Relaxed structures: La3Mg on amorphous SiO2

The learned potential PET-MAD made the oxide and the electrode by melting and quenching. DFT then relaxed the atoms toward forces of 0.1 eV/Å.

A periodic stack of oxide and electrode (La27Mg9O68Si34), relaxed in r2SCAN:
138
Lattice="10.5 0 0 0 10.5 0 0 0 27.285" pbc="T T T"
O 5.501 8.643 0.125
O 5.114 1.762 0.342
Si 9.439 7.715 0.901
O 7.867 8.069 1.043
O 2.893 0.924 1.34
Si 6.501 8.881 1.382
O 10.179 8.977 1.548
O 6.567 0.011 1.611
O 10.074 6.413 1.654
Si 5.851 1.455 1.766
O 0.592 0.695 2.231
O 6.664 2.807 2.317
O 2.158 5.689 2.4
Si 2.094 1.06 2.729
O 4.396 4.314 2.721
O 5.992 8.208 2.732
Si 10.166 10.013 2.745
Si 0.583 5.844 2.807
O 4.762 1.67 3.012
O 8.705 0.017 3.247
Si 5.373 3.18 3.332
O 10.486 4.409 3.279
Si 3.394 5.38 3.442
O 1.717 2.443 3.521
O 2.774 0.026 3.803
O 4.268 6.681 3.82
O 0.639 6.863 4.069
Si 5.637 7.483 4.121
O 0.337 9.433 4.093
Si 0.364 3.122 4.184
O 9.51 2.21 4.365
Si 8.581 0.891 4.62
O 6.826 6.532 4.697
O 2.794 4.795 4.811
O 5.576 3.557 4.881
O 7.004 0.973 4.976
O 5.434 8.631 5.22
Si 3.034 0.096 5.404
Si 0.26 6.9 5.628
Si 0.25 9.859 5.641
O 4.293 1.097 5.65
O 0.781 3.515 5.718
O 9.265 6.384 5.712
O 9.32 0.087 5.866
O 1.464 0.451 5.964
Si 7.699 6.17 6.044
Si 5.85 0.96 6.154
Si 2.092 4.541 6.297
O 7.519 4.558 6.252
O 3.312 9.275 6.312
Si 6.091 3.811 6.417
O 0.395 8.4 6.365
O 1.298 6.054 6.529
Si 4.879 8.707 6.8
O 6.274 2.275 7.018
O 5.84 10.16 7.132
Mg 0.993 2.156 7.393
O 7.393 6.996 7.375
O 5.244 4.524 7.571
La 2.175 7.85 8.538
La 3.12 4.027 9.213
La 5.622 6.611 9.153
La 8.931 7.549 9.282
La 6.289 3.083 9.618
La 6.12 9.972 9.678
Mg 2.917 0.805 9.8
La 9.75 0.723 9.882
La 9.895 4.141 10.055
La 1.444 6.292 11.865
Mg 7.586 5.761 11.989
La 1.603 9.389 12.264
La 7.609 2.006 12.391
La 4.857 8.673 12.374
La 1.162 2.267 12.459
La 4.433 4.782 12.529
La 8.944 8.995 12.567
La 4.381 1.664 12.813
Mg 9.76 4.83 13.817
La 3.949 6.383 15.139
Mg 0.507 7.618 15.103
La 6.816 10.147 15.24
La 10.236 0.9 15.321
La 7.027 3.702 15.282
La 7.245 7.069 15.352
Mg 3.166 9.75 15.362
La 1.847 4.042 15.976
Mg 4.563 1.9 16.59
Mg 9.312 5.415 17.415
Mg 9.29 8.876 17.412
La 1.512 0.787 17.97
La 1.978 7.41 18.142
La 5.652 9.31 18.142
La 5.506 5.057 18.161
La 8.065 1.71 18.304
Si 0.003 9.188 19.93
O 7.333 0.203 19.983
O 0.363 0.363 20.352
O 6.562 8.319 20.559
O 1.312 8.523 20.821
O 9.184 8.964 20.94
Si 7.667 9.534 21.015
O 5.162 6.037 21.139
O 2.595 6.362 21.197
O 4.037 8.462 21.39
Si 5.451 7.632 21.519
O 1.21 2.448 21.592
Si 2.498 7.929 21.697
Si 0.634 0.949 21.833
O 3.396 3.944 21.78
Si 3.793 5.499 21.891
Si 2.051 3.433 22.56
O 7.342 9.796 22.609
O 1.604 0.043 22.837
O 9.899 0.84 22.935
O 1.167 4.715 23.049
O 5.999 7.662 23.038
O 2.312 7.916 23.311
O 3.959 5.928 23.454
Si 6.89 8.789 23.8
O 2.472 2.636 23.898
Si 0.413 0.051 24.007
Si 3.119 6.983 24.382
O 10.119 6.301 24.468
O 8.126 8.043 24.53
O 10.483 9.096 24.547
Si 0.839 5.225 24.574
O 5.974 9.508 24.931
Si 9.638 7.77 25.021
O 0.769 1.084 25.215
O 2.071 6.075 25.214
Si 1.642 2.468 25.288
O 0.716 3.826 25.438
O 3.971 7.878 25.403
Si 4.823 9.115 26.02
O 3.837 10.377 26.314
O 2.741 2.311 26.451
O 9.767 7.638 26.617
Si 3.636 1.213 27.23
